Relaxed surfaces of ZnSe2Al (P-3m1)

Miller indices refer to the conventional cell with roughly a = 4.0 Å, c = 14.2 Å. A slab's termination, or an adsorbate's site, needn't be the most stable one. Unless it was free, the lattice is the bulk crystal's, which may come from another functional.

A (0001) slab (2 Al, 4 Se and 2 Zn atoms), relaxed in r2SCAN+rVV10:
8
Lattice="3.8591 0 0 -1.9296 3.3421 0 0 0 25.3665" pbc="T T F"
Se 0 2.228 6.97
Al 1.93 1.114 8.025
Se 1.93 1.114 10.334
Zn 0 0 11.506
Zn 0 0 13.86
Se 0 2.228 15.033
Al 0 2.228 17.342
Se 1.93 1.114 18.397
